Relaxed structures: Na(110) on N-ended Ta2N(11−21) (ε-Fe2N structure)

The metal film is strained to fit the substrate, and the learned potential PET-MAD placed it. DFT then relaxed the substrate's upper half and the film's two nearest planes, with the rest of the film rigid.

The strained film alone (32 Na atoms), relaxed in r2SCAN+rVV10:
32
Lattice="7.2167 0 0 2.8489 14.1494 0 0 0 30.0373" pbc="T T F"
Na 2.425 1.951 15.517
Na 6.028 2.085 15.531
Na 4.056 5.358 15.633
Na 3.686 9.049 15.6
Na 7.298 9.191 15.634
Na 5.203 12.452 15.622
Na 8.815 12.612 15.592
Na 7.66 5.496 15.663
Na 0.895 0.264 18.425
Na 4.505 0.274 18.423
Na 1.516 7.394 18.508
Na 5.132 7.354 18.467
Na 2.704 10.889 18.516
Na 2.733 3.771 18.556
Na 6.351 3.774 18.579
Na 6.31 10.879 18.585
Na 3.741 1.934 21.509
Na 7.35 1.934 21.509
Na 1.747 5.471 21.509
Na 5.355 5.471 21.509
Na 3.361 9.008 21.509
Na 6.97 9.008 21.509
Na 4.976 12.546 21.509
Na 8.584 12.546 21.509
Na 1.13 0.165 24.486
Na 4.738 0.165 24.486
Na 2.744 3.702 24.486
Na 6.352 3.702 24.486
Na 4.358 7.24 24.486
Na 7.967 7.24 24.486
Na 2.364 10.777 24.486
Na 5.973 10.777 24.486

The substrate's slab alone (24 N and 48 Ta atoms), relaxed in r2SCAN+rVV10:
72
Lattice="7.2167 0 0 2.8489 14.1494 0 0 0 30.0373" pbc="T T F"
N 1.862 1.575 5.519
N 7.181 3.943 5.5
N 3.287 8.649 5.519
N 8.605 11.017 5.5
Ta 6.937 1.785 5.663
Ta 5.106 4.09 5.674
Ta 3.019 6.564 5.656
Ta 8.361 8.86 5.663
Ta 6.53 11.165 5.674
Ta 4.444 13.639 5.656
Ta 3.993 1.327 5.938
Ta 2.045 3.654 5.948
Ta 7.42 6.055 5.875
Ta 5.418 8.402 5.938
Ta 3.469 10.729 5.948
Ta 8.844 13.13 5.875
N 3.555 4.91 6.831
N 4.979 11.984 6.831
Ta 1.729 1.429 7.822
Ta 5.095 6.152 7.803
Ta 3.154 8.504 7.822
Ta 6.52 13.227 7.803
Ta 7.042 3.779 7.851
Ta 8.466 10.854 7.851
N 7.208 5.921 7.96
N 8.632 12.995 7.96
Ta 5.968 0.986 8.215
Ta 4.059 3.332 8.212
Ta 2.098 5.686 8.199
Ta 7.393 8.061 8.215
Ta 5.484 10.407 8.212
Ta 3.522 12.761 8.199
N 7.47 2.177 9.187
N 3.608 6.893 9.187
N 8.894 9.252 9.187
N 5.033 13.968 9.187
Ta 3.658 1.079 10.136
Ta 7.064 5.78 10.135
Ta 5.082 8.154 10.136
Ta 8.488 12.854 10.135
Ta 1.72 3.397 10.176
Ta 3.144 10.472 10.176
N 3.84 3.192 10.396
N 5.264 10.266 10.396
Ta 0.678 0.546 10.533
Ta 4.054 5.289 10.523
Ta 2.103 7.62 10.533
Ta 5.478 12.364 10.523
Ta 5.978 2.891 10.59
Ta 7.403 9.966 10.59
N 5.6 6.584 11.441
N 7.024 13.659 11.441
Ta 5.637 0.681 12.46
Ta 3.674 2.985 12.519
Ta 7.061 7.755 12.46
Ta 5.098 10.06 12.519
Ta 1.761 5.394 12.585
Ta 3.185 12.469 12.585
Ta 0.781 2.565 12.671
Ta 6.019 4.878 12.656
Ta 2.206 9.64 12.671
Ta 7.444 11.953 12.656
Ta 2.652 0.197 12.768
N 0.534 0.436 12.829
Ta 4.076 7.272 12.768
N 1.958 7.511 12.829
N 3.858 5.105 12.854
N 5.283 12.18 12.854
N 4.121 1.351 13.6
N 7.648 4.281 13.601
N 5.545 8.425 13.6
N 9.072 11.356 13.601

The strained film alone (32 Na atoms), relaxed in r2SCAN+rVV10:
32
Lattice="7.2167 0 0 2.8489 14.1494 0 0 0 30.0373" pbc="T T F"
Na 3.546 2.355 15.582
Na 7.155 2.355 15.582
Na 1.552 5.893 15.582
Na 5.16 5.893 15.582
Na 3.166 9.43 15.582
Na 6.775 9.43 15.582
Na 4.781 12.967 15.582
Na 8.389 12.967 15.582
Na 0.935 0.587 18.559
Na 4.543 0.587 18.559
Na 2.549 4.124 18.559
Na 6.158 4.124 18.559
Na 4.164 7.661 18.559
Na 7.772 7.661 18.559
Na 5.778 11.199 18.559
Na 9.386 11.199 18.559
Na 3.546 2.355 21.535
Na 7.155 2.355 21.535
Na 1.552 5.893 21.535
Na 5.16 5.893 21.535
Na 3.166 9.43 21.535
Na 6.775 9.43 21.535
Na 4.781 12.967 21.535
Na 8.389 12.967 21.535
Na 0.935 0.587 24.512
Na 4.543 0.587 24.512
Na 2.549 4.124 24.512
Na 6.158 4.124 24.512
Na 4.164 7.661 24.512
Na 7.772 7.661 24.512
Na 5.778 11.199 24.512
Na 9.386 11.199 24.512
